Relaxed structures: P-3m1 MgCl2(0001) on Pnnm RuAs2(001)

6 cells of MgCl2(0001) on 2 of RuAs2(001), with [1-100] along [010]; the film is strained by +0.1% and −1.1% in the plane and +0.3% along its normal. The learned potential PET-MAD placed the film on the substrate, for up to three pairs of terminations. DFT then relaxed up to 6 Å on each side of the interface, with the rest of the substrate held and the rest of the film rigid, and the same atoms of each slab alone.

The interface (60 As, 48 Cl, 24 Mg and 30 Ru atoms), relaxed in r2SCAN+rVV10:
162
Lattice="0 6.1928 0 -10.8549 0 0 0 0 57.6" pbc="T T F"
As -9.965 2.238 6.861
As -4.538 2.238 6.861
As -6.307 3.947 6.865
As -0.879 3.947 6.865
Ru -5.428 6.192 6.977
Ru -0.001 6.192 6.977
As -7.21 0.828 8.278
As -1.783 0.828 8.278
Ru -8.139 3.097 8.325
Ru -2.711 3.097 8.325
As -9.063 5.37 8.274
As -3.636 5.37 8.274
Ru -10.853 0 9.82
Ru -5.425 0 9.82
As -9.932 2.262 9.8
As -4.505 2.262 9.8
As -6.345 3.929 9.803
As -0.918 3.929 9.803
As -7.209 0.828 11.291
As -1.782 0.828 11.291
Ru -8.141 3.097 11.287
Ru -2.713 3.097 11.287
As -9.067 5.369 11.29
As -3.64 5.369 11.29
Ru -5.427 0 12.788
Ru 0 0 12.788
As -9.93 2.269 12.788
As -4.502 2.269 12.788
As -6.353 3.923 12.788
As -0.925 3.923 12.788
As -7.216 0.827 14.284
As -1.789 0.827 14.284
Ru -8.141 3.096 14.284
Ru -2.714 3.096 14.284
As -9.066 5.366 14.284
As -3.639 5.366 14.284
Ru -5.427 0 15.78
Ru 0 0 15.78
As -9.93 2.269 15.78
As -4.502 2.269 15.78
As -6.353 3.923 15.78
As -0.925 3.923 15.78
As -7.216 0.827 17.275
As -1.789 0.827 17.275
Ru -8.141 3.096 17.275
Ru -2.714 3.096 17.275
As -9.066 5.366 17.275
As -3.639 5.366 17.275
Ru -5.427 0 18.771
Ru 0 0 18.771
As -9.93 2.269 18.771
As -4.502 2.269 18.771
As -6.353 3.923 18.771
As -0.925 3.923 18.771
As -7.216 0.827 20.267
As -1.789 0.827 20.267
Ru -8.141 3.096 20.267
Ru -2.714 3.096 20.267
As -9.066 5.366 20.267
As -3.639 5.366 20.267
Ru -5.427 0 21.763
Ru 0 0 21.763
As -9.93 2.269 21.763
As -4.502 2.269 21.763
As -6.353 3.923 21.763
As -0.925 3.923 21.763
As -7.216 0.826 23.253
As -1.788 0.826 23.252
Ru -8.141 3.096 23.259
Ru -2.714 3.096 23.254
As -9.065 5.366 23.252
As -3.639 5.367 23.252
Ru -5.429 0.004 24.733
As -9.933 2.261 24.73
As -4.506 2.269 24.736
As -6.348 3.931 24.73
As -0.922 3.923 24.736
Ru -10.853 6.188 24.733
Ru -8.141 3.096 26.214
Ru -2.714 3.096 26.207
As -7.188 0.84 26.285
As -1.769 0.831 26.278
As -9.093 5.352 26.285
As -3.659 5.361 26.278
Ru -5.417 0.019 27.634
As -9.965 2.204 27.605
As -4.539 2.274 27.645
As -0.887 3.916 27.642
As -6.316 3.986 27.607
Ru -0.01 6.172 27.633
Cl -0.864 0.055 30.517
Cl -4.558 6.154 30.53
Cl -2.711 3.122 30.579
Cl -8.134 6.191 30.626
Cl -6.371 3.074 30.707
Cl -9.898 3.15 30.692
Mg -2.711 1.053 31.892
Mg -0.902 4.148 31.947
Mg -6.345 1.017 32.015
Mg -9.929 1.06 31.992
Mg -4.519 4.11 31.966
Mg -8.134 4.152 32.079
Cl -4.489 2.036 33.335
Cl -0.925 2.07 33.323
Cl -2.705 5.193 33.289
Cl -8.142 2.051 33.424
Cl -9.985 5.201 33.378
Cl -6.293 5.167 33.395
Cl -9.947 3.086 36.449
Cl -6.329 3.086 36.449
Cl -2.711 3.086 36.449
Cl -8.138 6.182 36.449
Cl -4.52 6.182 36.449
Cl -0.902 6.182 36.449
Mg -9.947 1.019 37.821
Mg -6.329 1.019 37.821
Mg -2.711 1.019 37.821
Mg -8.138 4.115 37.821
Mg -4.52 4.115 37.821
Mg -0.901 4.115 37.821
Cl -8.138 2.048 39.194
Cl -4.52 2.048 39.194
Cl -0.901 2.048 39.194
Cl -9.947 5.144 39.194
Cl -6.329 5.144 39.194
Cl -2.711 5.144 39.194
Cl -9.947 3.086 42.309
Cl -6.329 3.086 42.309
Cl -2.711 3.086 42.309
Cl -8.138 6.182 42.309
Cl -4.52 6.182 42.309
Cl -0.902 6.182 42.309
Mg -9.947 1.019 43.682
Mg -6.329 1.019 43.682
Mg -2.711 1.019 43.682
Mg -8.138 4.115 43.682
Mg -4.52 4.115 43.682
Mg -0.901 4.115 43.682
Cl -8.138 2.048 45.054
Cl -4.52 2.048 45.054
Cl -0.901 2.048 45.054
Cl -9.947 5.144 45.054
Cl -6.329 5.144 45.054
Cl -2.711 5.144 45.054
Cl -9.952 3.065 48.15
Cl -6.334 3.065 48.15
Cl -2.716 3.065 48.15
Cl -8.143 6.161 48.15
Cl -4.525 6.161 48.15
Cl -0.906 6.161 48.15
Mg -9.954 0.998 49.521
Mg -6.335 0.998 49.521
Mg -2.717 0.998 49.521
Mg -8.145 4.095 49.521
Mg -4.526 4.095 49.521
Mg -0.908 4.095 49.521
Cl -8.142 2.029 50.906
Cl -4.523 2.029 50.906
Cl -0.905 2.029 50.906
Cl -9.951 5.125 50.906
Cl -6.332 5.125 50.906
Cl -2.714 5.125 50.906

The strained slab of P-3m1 MgCl2(0001) alone (48 Cl and 24 Mg atoms), relaxed in r2SCAN+rVV10:
72
Lattice="0 6.1928 0 -10.8549 0 0 0 0 33.6" pbc="T T F"
Cl -8.136 0.01 6.654
Cl -4.519 0.009 6.653
Cl -0.899 0.009 6.653
Cl -9.945 3.106 6.655
Cl -6.327 3.107 6.654
Cl -2.709 3.104 6.655
Mg -9.946 1.041 8.037
Mg -6.327 1.041 8.036
Mg -2.709 1.043 8.033
Mg -8.137 4.137 8.036
Mg -4.519 4.138 8.038
Mg -0.9 4.137 8.037
Cl -8.136 2.068 9.407
Cl -4.517 2.069 9.408
Cl -0.899 2.068 9.408
Cl -9.945 5.164 9.408
Cl -6.326 5.165 9.409
Cl -2.707 5.165 9.407
Cl -9.939 3.076 12.49
Cl -6.32 3.076 12.49
Cl -2.702 3.076 12.49
Cl -8.129 6.172 12.49
Cl -4.511 6.172 12.49
Cl -0.893 6.172 12.49
Mg -9.939 1.009 13.863
Mg -6.32 1.009 13.863
Mg -2.702 1.009 13.863
Mg -8.129 4.105 13.863
Mg -4.511 4.105 13.863
Mg -0.893 4.105 13.863
Cl -8.129 2.038 15.235
Cl -4.511 2.038 15.235
Cl -0.893 2.038 15.235
Cl -9.938 5.135 15.235
Cl -6.32 5.135 15.235
Cl -2.702 5.135 15.235
Cl -9.939 3.076 18.35
Cl -6.32 3.076 18.35
Cl -2.702 3.076 18.35
Cl -8.129 6.172 18.35
Cl -4.511 6.172 18.35
Cl -0.893 6.172 18.35
Mg -9.939 1.009 19.723
Mg -6.32 1.009 19.723
Mg -2.702 1.009 19.723
Mg -8.129 4.105 19.723
Mg -4.511 4.105 19.723
Mg -0.893 4.105 19.723
Cl -8.129 2.038 21.096
Cl -4.511 2.038 21.096
Cl -0.893 2.038 21.096
Cl -9.938 5.135 21.096
Cl -6.32 5.135 21.096
Cl -2.702 5.135 21.096
Cl -9.943 3.055 24.191
Cl -6.325 3.055 24.191
Cl -2.707 3.055 24.191
Cl -8.134 6.152 24.191
Cl -4.516 6.152 24.191
Cl -0.898 6.152 24.191
Mg -9.945 0.989 25.563
Mg -6.327 0.989 25.563
Mg -2.708 0.989 25.563
Mg -8.136 4.085 25.563
Mg -4.518 4.085 25.563
Mg -0.899 4.085 25.563
Cl -8.133 2.019 26.947
Cl -4.515 2.019 26.947
Cl -0.896 2.019 26.947
Cl -9.942 5.115 26.947
Cl -6.324 5.115 26.947
Cl -2.705 5.115 26.947
